Relaxed surfaces of Cd3SiAs3 (P2/c)

Miller indices refer to the conventional cell with roughly a = 11.6 Å, b = 8.4 Å, c = 7.3 Å, beta = 90.5°. A slab's termination, or an adsorbate's site, needn't be the most stable one. Unless it was free, the lattice is the bulk crystal's, which may come from another functional.

A (10-1) slab (24 As, 24 Cd and 8 Si atoms), relaxed in r2SCAN+rVV10 with the first 19 atoms held:
56
Lattice="8.3259 0 0 0 13.845 0 0 0 26.2373" pbc="T T F"
Cd 1.071 9.599 10.904
Cd 5.285 13.424 11.227
Si 0.981 13.762 11.167
As 0.877 3.77 11.489
As 5.369 4.025 11.781
As 2.957 13.52 12.373
As 7.449 13.775 12.666
Cd 3.041 4.121 12.927
Si 7.344 3.784 12.987
Cd 7.254 7.947 13.25
Cd 3.02 8.026 13.279
As 0.927 9.698 13.592
As 5.179 9.698 13.592
Cd 3.02 11.37 13.905
Cd 7.254 11.449 13.934
Si 7.344 1.767 14.197
Cd 3.041 1.429 14.257
As 7.449 5.62 14.519
As 2.957 5.875 14.811
As 0.965 5.811 7.139
Cd 2.889 3.988 7.401
As 5.214 5.328 7.521
Cd 7.507 3.882 7.608
Cd 7.089 7.199 7.846
Si 7.431 12.82 7.992
Cd 3.166 6.968 8.139
As 2.841 1.744 8.639
As 7.322 1.497 8.657
Cd 3.131 12.868 8.777
As 5.492 11.87 9.119
As 0.785 12.013 9.62
Cd 5.103 2.352 9.835
Si 0.911 1.897 9.988
Cd 0.913 6.044 10.012
Cd 5.324 6.125 10.257
As 7.338 7.943 10.359
As 3.196 7.977 10.523
Cd 5.284 9.75 10.736
As 5.351 1.603 15.431
As 0.858 1.77 15.731
Cd 5.277 6.042 15.942
Si 0.987 5.584 15.959
Cd 0.902 9.714 16.294
Cd 5.178 13.007 16.301
Cd 5.235 9.719 16.358
As 3.05 11.486 16.617
Cd 0.984 13.122 16.637
As 7.268 11.5 16.737
Si 0.893 3.636 17.25
Cd 4.865 3.158 17.453
As 0.82 7.325 17.555
Si 7.116 6.326 18.144
As 5.222 7.629 18.185
As 7.198 4.067 18.523
Cd 3.128 5.978 18.461
As 2.652 3.451 18.798

A (111) slab (36 As, 36 Cd and 12 Si atoms), relaxed in r2SCAN+rVV10 with the first 40 atoms held:
84
Lattice="10.9424 0 0 4.5329 12.9568 0 0 0 30.141" pbc="T T F"
As 2.647 2.494 11.806
Cd 6.455 5.431 11.854
As 4.123 6.786 11.924
As 5.523 11.105 11.982
Cd 12.764 8.142 12.117
Cd 8.086 11.379 12.469
Cd 7.39 1.577 12.745
Cd 2.711 4.815 13.097
As 9.952 1.852 13.232
As 11.352 6.171 13.29
Cd 9.02 7.526 13.36
As 12.828 10.463 13.408
Cd 3.379 1.066 13.881
Si 4.134 11.072 13.931
Cd 9.72 4.277 14.292
As 9.19 9.969 14.348
As 7.359 5.654 14.44
Cd 4.978 7.026 14.471
As 5.817 1.238 14.757
Si 10.531 0.254 14.908
Si 11.279 10.486 15.233
As 5.051 9.503 15.384
Cd 5.89 3.715 15.67
As 3.509 5.087 15.701
As 1.678 0.772 15.793
Cd 12.091 6.464 15.849
Si 11.267 12.625 16.21
Cd 7.489 9.674 16.26
As 8.982 0.277 16.733
Cd 1.848 3.215 16.781
As 10.458 4.569 16.851
As 11.858 8.888 16.909
Cd 8.156 5.926 17.044
Cd 3.478 9.163 17.396
Cd 7.315 12.318 17.672
Cd 9.047 2.598 18.024
As 6.745 3.955 18.217
As 9.878 12.593 18.159
Cd 4.413 5.309 18.287
As 8.221 8.247 18.335
As 5.121 8.317 7.995
As 3.871 3.944 8.122
Cd 6.147 10.556 8.073
Cd 1.507 3.052 8.414
As 1.846 0.097 8.58
Cd 13.94 9.624 8.717
As 13.763 12.307 9.279
Cd 8.315 1.818 9.475
Cd 3.233 6.128 9.463
As 12.069 7.968 9.518
Cd 9.658 8.966 9.646
Si 3.878 0.329 9.68
As 10.339 3.465 9.81
Si 4.278 2.599 9.989
As 9.695 11.563 10.342
Si 4.835 12.757 10.41
Cd 5.676 8.601 10.612
Cd 10.416 5.958 10.748
As 6.414 3.016 10.787
As 8.083 7.36 10.878
Si 11.323 1.959 11.316
Cd 12.167 11.813 11.275
Si 10.487 8.781 18.825
Cd 14.177 11.885 18.866
As 2.785 3.381 19.263
Cd 11.394 4.782 19.393
As 4.454 7.725 19.354
Cd 5.192 2.14 19.529
Si 10.566 10.941 19.732
As 5.706 12.134 19.799
Si 6.59 8.142 20.152
As 11.472 7.275 20.331
Cd 1.21 1.775 20.495
Si 6.99 10.411 20.461
As 9.742 2.773 20.623
Cd 7.635 4.613 20.678
Cd 13.496 8.923 20.666
As 12.581 11.39 20.862
Cd 7.871 1.117 21.424
As 9.022 10.643 21.561
Cd 9.361 7.689 21.727
As 6.997 6.796 22.019
Cd 4.721 0.184 22.068
As 5.747 2.423 22.146

A (001) slab (24 As, 24 Cd and 8 Si atoms), relaxed in r2SCAN+rVV10:
56
Lattice="8.3259 0 0 0 11.8169 0 0 0 27.6213" pbc="T T F"
As 7.54 1.854 6.959
As 2.878 1.945 7.174
Cd 7.458 4.363 7.65
Cd 2.97 4.463 7.714
Cd 5.267 2.004 8.188
As 0.992 6.151 8.194
As 5.248 5.838 8.262
Si 0.978 1.401 8.413
As 3.077 9.808 9.245
Si 1.14 11.02 9.172
Cd 3.155 7.107 9.588
Cd 7.243 7.208 9.6
Cd 5.239 11.277 9.57
As 7.515 9.909 9.888
Cd 1.016 4.724 10.529
Cd 5.269 4.533 10.599
As 0.897 1.982 10.782
As 5.363 1.813 10.975
As 7.289 5.794 11.934
Cd 2.979 10.181 11.879
Si 7.353 1.178 12.048
As 3.149 5.779 11.98
Cd 3.074 1.595 12.171
Si 7.383 10.616 12.15
As 5.343 9.778 12.934
Cd 5.247 7.12 13.087
Cd 1.032 7.025 13.168
As 0.882 9.718 13.372
As 7.444 2.099 14.249
Cd 3.079 4.697 14.534
Cd 7.294 4.792 14.453
As 2.983 2.039 14.688
Si 0.943 1.201 15.471
Cd 5.252 10.222 15.45
As 5.177 6.038 15.642
Si 0.973 10.639 15.573
Cd 5.347 1.636 15.742
As 1.037 6.023 15.687
As 2.963 10.004 16.646
As 7.429 9.835 16.839
Cd 3.057 7.284 17.022
Cd 7.309 7.093 17.092
As 0.811 1.908 17.734
Cd 1.082 4.609 18.022
Cd 5.171 4.71 18.033
Cd 3.087 0.54 18.052
Si 7.186 0.797 18.449
As 5.249 2.009 18.376
Si 7.348 10.416 19.209
As 7.334 5.666 19.427
As 3.078 5.979 19.36
Cd 3.059 9.812 19.433
Cd 5.356 7.354 19.908
Cd 0.868 7.454 19.971
As 5.448 9.872 20.447
As 0.786 9.963 20.662
